Relaxed structures: Fd-3m ScNi2(110) on Im-3m Fe(110)

1 cell of ScNi2(110) on 6 of Fe(110), with [1-10] along [1-1-1]; the film is strained by +2.3% and +2.3% in the plane and −1.5% along its normal. The learned potential PET-MAD placed the film on the substrate, for up to three pairs of terminations. DFT then relaxed up to 6 Å on each side of the interface, with the rest of the substrate held and the rest of the film rigid, and the same atoms of each slab alone.

The interface (36 Fe, 20 Ni and 10 Sc atoms), relaxed in r2SCAN+rVV10:
66
Lattice="-4.9449 0 0 0 -6.9932 0 0 0 35.84" pbc="T T F"
Fe -4.121 -5.828 6.877
Fe -1.648 -5.828 6.877
Fe -2.472 -3.497 6.877
Fe 0 -3.497 6.877
Fe -3.297 -1.165 6.877
Fe -0.824 -1.165 6.877
Fe -3.297 -4.662 8.896
Fe -0.824 -4.662 8.896
Fe -4.121 -2.331 8.896
Fe -1.648 -2.331 8.896
Fe -2.472 0 8.896
Fe 0 0 8.896
Fe -4.121 -5.828 10.915
Fe -1.648 -5.828 10.915
Fe -2.472 -3.497 10.915
Fe 0 -3.497 10.915
Fe -3.297 -1.165 10.915
Fe -0.824 -1.165 10.915
Fe -3.293 -4.667 12.929
Fe -0.826 -4.669 12.913
Fe -4.119 -2.324 12.913
Fe -1.653 -2.327 12.93
Fe -2.473 0 12.937
Fe 0 0 12.94
Fe -1.637 -5.835 14.947
Fe -2.473 -3.497 14.948
Fe 0 -3.497 14.857
Fe -3.309 -1.159 14.948
Fe -4.103 -5.824 14.957
Fe -0.843 -1.17 14.957
Fe -0.714 -4.577 16.846
Fe -4.233 -2.417 16.846
Fe -3.228 -4.64 17.032
Fe -1.719 -2.355 17.032
Fe -2.474 0 16.991
Fe -0.001 0 16.988
Ni -1.408 -5.574 18.662
Ni -3.541 -1.419 18.662
Ni -0.003 -3.497 19.233
Ni -2.476 -3.497 19.377
Sc -3.783 -5.987 19.49
Sc -1.166 -1.007 19.49
Ni -1.226 -5.136 20.858
Ni -3.728 -1.859 20.857
Sc -3.709 -4.34 21.93
Sc -1.247 -2.654 21.929
Ni -2.478 -0.001 21.909
Ni -0.005 -0.001 21.925
Ni -1.242 -5.271 23.178
Ni -3.715 -1.725 23.177
Sc -3.712 -6.14 24.316
Ni -2.474 -3.494 24.317
Ni -0.005 -3.501 24.315
Sc -1.24 -0.854 24.316
Ni -1.241 -5.26 25.517
Ni -3.714 -1.736 25.515
Sc -3.707 -4.329 26.579
Sc -1.234 -2.665 26.58
Ni -0.006 -6.992 26.686
Ni -2.48 -0.004 26.685
Ni -1.244 -5.387 27.998
Ni -3.716 -1.61 27.999
Ni -2.478 -3.495 28.713
Ni -0.006 -3.503 28.71
Sc -3.709 -6.011 28.924
Sc -1.239 -0.985 28.927

The strained slab of Fd-3m ScNi2(110) alone (20 Ni and 10 Sc atoms), relaxed in r2SCAN+rVV10:
30
Lattice="-4.9449 0 0 0 -6.9932 0 0 0 24" pbc="T T F"
Ni -1.244 -5.409 6.806
Ni -3.714 -1.589 6.806
Sc -3.715 -6.055 7.726
Sc -1.243 -0.944 7.724
Ni -2.48 -3.498 7.937
Ni -0.007 -3.5 7.936
Ni -1.244 -5.26 9.04
Ni -3.717 -1.738 9.039
Sc -3.717 -4.362 10.212
Sc -1.244 -2.635 10.211
Ni -2.481 -0.003 10.206
Ni -0.009 -0.002 10.207
Ni -1.246 -5.255 11.402
Ni -3.718 -1.744 11.401
Sc -3.716 -6.141 12.567
Ni -2.478 -3.495 12.568
Ni -0.009 -3.503 12.566
Sc -1.244 -0.856 12.567
Ni -1.245 -5.261 13.768
Ni -3.718 -1.738 13.766
Sc -3.711 -4.33 14.83
Sc -1.238 -2.667 14.831
Ni -2.484 -0.005 14.936
Ni -0.01 -0.001 14.937
Ni -1.248 -5.389 16.25
Ni -3.72 -1.612 16.25
Ni -2.482 -3.497 16.964
Ni -0.009 -3.504 16.961
Sc -3.713 -6.013 17.176
Sc -1.243 -0.987 17.178

The interface (36 Fe, 20 Ni and 10 Sc atoms), relaxed in r2SCAN+rVV10:
66
Lattice="-4.9449 0 0 0 -6.9932 0 0 0 36" pbc="T T F"
Fe -4.121 -5.828 6.529
Fe -1.648 -5.828 6.529
Fe -2.472 -3.497 6.529
Fe 0 -3.497 6.529
Fe -3.297 -1.165 6.529
Fe -0.824 -1.165 6.529
Fe -3.297 -4.662 8.548
Fe -0.824 -4.662 8.548
Fe -4.121 -2.331 8.548
Fe -1.648 -2.331 8.548
Fe -2.472 0 8.548
Fe 0 0 8.548
Fe -4.121 -5.828 10.566
Fe -1.648 -5.828 10.566
Fe -2.472 -3.497 10.566
Fe 0 -3.497 10.566
Fe -3.297 -1.165 10.566
Fe -0.824 -1.165 10.566
Fe -3.293 -4.664 12.583
Fe -0.816 -4.665 12.578
Fe -4.128 -2.335 12.576
Fe -1.654 -2.334 12.585
Fe -2.486 -0.002 12.576
Fe -0.011 -0.005 12.582
Fe -4.138 -5.838 14.585
Fe -1.657 -5.83 14.576
Fe -4.916 -3.467 14.61
Fe -2.454 -3.501 14.592
Fe -3.344 -1.218 14.594
Fe -0.849 -1.171 14.605
Fe -0.741 -4.603 16.547
Fe -2.57 -0.074 16.489
Fe -3.229 -4.661 16.563
Fe -1.685 -2.295 16.608
Fe -0.028 -0.032 16.639
Fe -4.153 -2.399 16.93
Ni -1.721 -5.947 18.195
Ni -0.664 -1.088 18.785
Ni -3.127 -1.045 18.77
Sc -1.858 -3.509 18.949
Sc -4.271 -5.499 18.977
Ni -4.359 -2.804 20.045
Ni -1.925 -6.509 20.315
Ni -3.13 -4.598 21.3
Ni -0.668 -4.609 21.28
Sc -4.41 -0.299 21.323
Sc -1.934 -1.965 21.387
Ni -4.397 -2.874 22.488
Ni -1.915 -6.321 22.571
Sc -4.386 -5.475 23.707
Sc -1.914 -3.767 23.707
Ni -3.152 -1.129 23.706
Ni -0.676 -1.121 23.708
Ni -1.917 -6.345 24.848
Ni -4.388 -2.868 24.925
Sc -1.911 -1.987 26.043
Sc -4.383 -0.28 26.016
Ni -3.157 -4.615 26.077
Ni -0.676 -4.618 26.075
Ni -1.917 -6.349 27.176
Ni -4.388 -2.993 27.404
Ni -3.154 -1.121 28.222
Ni -0.674 -1.115 28.223
Sc -1.91 -3.726 28.426
Sc -4.383 -5.645 28.485
Ni -1.908 -6.207 29.399

The strained slab of Fd-3m ScNi2(110) alone (20 Ni and 10 Sc atoms), relaxed in r2SCAN+rVV10:
30
Lattice="-4.9449 0 0 0 -6.9932 0 0 0 25.6" pbc="T T F"
Ni -1.935 -6.277 7.077
Sc -4.409 -5.694 8.045
Sc -1.935 -3.772 8.084
Ni -3.174 -1.159 8.275
Ni -0.698 -1.157 8.275
Ni -4.41 -3.009 9.13
Ni -1.938 -6.395 9.305
Ni -3.18 -4.66 10.427
Ni -0.695 -4.661 10.426
Sc -1.937 -2.026 10.468
Sc -4.409 -0.327 10.511
Ni -1.938 -6.393 11.632
Ni -4.411 -2.923 11.61
Sc -4.409 -5.514 12.812
Sc -1.936 -3.807 12.812
Ni -3.174 -1.168 12.811
Ni -0.698 -1.16 12.813
Ni -1.939 -6.384 13.953
Ni -4.41 -2.908 14.031
Sc -1.934 -2.026 15.148
Sc -4.406 -0.32 15.121
Ni -3.179 -4.655 15.182
Ni -0.698 -4.658 15.181
Ni -1.939 -6.389 16.281
Ni -4.41 -3.032 16.509
Ni -3.176 -1.161 17.327
Ni -0.697 -1.155 17.328
Sc -1.932 -3.766 17.531
Sc -4.406 -5.685 17.59
Ni -1.931 -6.247 18.505

The interface (36 Fe, 20 Ni and 10 Sc atoms), relaxed in r2SCAN+rVV10:
66
Lattice="-4.9449 0 0 0 -6.9932 0 0 0 35.84" pbc="T T F"
Fe -4.121 -5.828 6.617
Fe -1.648 -5.828 6.617
Fe -2.472 -3.497 6.617
Fe 0 -3.497 6.617
Fe -3.297 -1.165 6.617
Fe -0.824 -1.165 6.617
Fe -3.297 -4.662 8.636
Fe -0.824 -4.662 8.636
Fe -4.121 -2.331 8.636
Fe -1.648 -2.331 8.636
Fe -2.472 0 8.636
Fe 0 0 8.636
Fe -4.121 -5.828 10.654
Fe -1.648 -5.828 10.654
Fe -2.472 -3.497 10.654
Fe 0 -3.497 10.654
Fe -3.297 -1.165 10.654
Fe -0.824 -1.165 10.654
Fe -3.296 -4.662 12.663
Fe -0.824 -4.662 12.662
Fe -4.125 -2.327 12.676
Fe -1.649 -2.328 12.675
Fe -4.944 -0.003 12.675
Fe -2.468 -0.005 12.677
Fe -4.118 -5.848 14.678
Fe -1.642 -5.831 14.662
Fe -2.474 -3.477 14.678
Fe -0.006 -3.494 14.662
Fe -3.296 -1.166 14.7
Fe -0.824 -1.166 14.763
Fe -3.296 -4.663 16.615
Fe -0.824 -4.662 16.604
Fe -4.236 -2.283 16.656
Fe -2.356 -0.049 16.656
Fe -4.819 -6.857 16.904
Fe -1.774 -2.468 16.904
Ni -3.296 -1.166 18.66
Ni -0.824 -1.166 18.726
Sc -2.042 -5.617 18.866
Sc -4.551 -3.709 18.866
Ni -4.516 -6.403 19.811
Ni -2.077 -2.922 19.811
Ni -3.297 -4.662 21.089
Ni -0.824 -4.662 21.079
Sc -4.531 -1.973 21.136
Sc -2.062 -0.358 21.137
Ni -4.533 -6.412 22.216
Ni -2.061 -2.913 22.217
Sc -2.061 -5.506 23.445
Sc -4.533 -3.817 23.444
Ni -3.297 -1.165 23.434
Ni -0.824 -1.166 23.435
Ni -4.533 -6.401 24.589
Ni -2.061 -2.922 24.591
Ni -3.296 -4.663 25.793
Ni -0.823 -4.66 25.794
Sc -4.531 -2.022 25.796
Sc -2.059 -0.309 25.796
Ni -4.534 -6.394 26.936
Ni -2.06 -2.93 26.938
Ni -3.297 -1.163 28.056
Ni -0.825 -1.165 28.054
Sc -2.057 -5.611 28.28
Sc -4.529 -3.714 28.277
Ni -4.528 -6.245 29.18
Ni -2.059 -3.072 29.183

The strained slab of Fd-3m ScNi2(110) alone (20 Ni and 10 Sc atoms), relaxed in r2SCAN+rVV10:
30
Lattice="-4.9449 0 0 0 -6.9932 0 0 0 24" pbc="T T F"
Sc -2.064 -5.654 6.822
Sc -4.536 -3.67 6.822
Ni -3.3 -1.165 6.975
Ni -0.828 -1.165 6.975
Ni -4.537 -6.304 7.762
Ni -2.064 -3.019 7.762
Ni -3.3 -4.662 9.049
Ni -0.828 -4.662 9.048
Sc -4.537 -1.993 9.155
Sc -2.064 -0.337 9.155
Ni -4.537 -6.399 10.214
Ni -2.064 -2.925 10.215
Sc -2.062 -5.491 11.439
Sc -4.535 -3.831 11.438
Ni -3.3 -1.165 11.432
Ni -0.827 -1.165 11.432
Ni -4.536 -6.401 12.585
Ni -2.064 -2.922 12.587
Ni -3.299 -4.663 13.789
Ni -0.826 -4.659 13.79
Sc -4.534 -2.021 13.792
Sc -2.062 -0.308 13.792
Ni -4.537 -6.394 14.932
Ni -2.063 -2.93 14.934
Ni -3.299 -1.163 16.052
Ni -0.827 -1.165 16.05
Sc -2.06 -5.61 16.276
Sc -4.531 -3.714 16.273
Ni -4.531 -6.244 17.176
Ni -2.061 -3.071 17.179
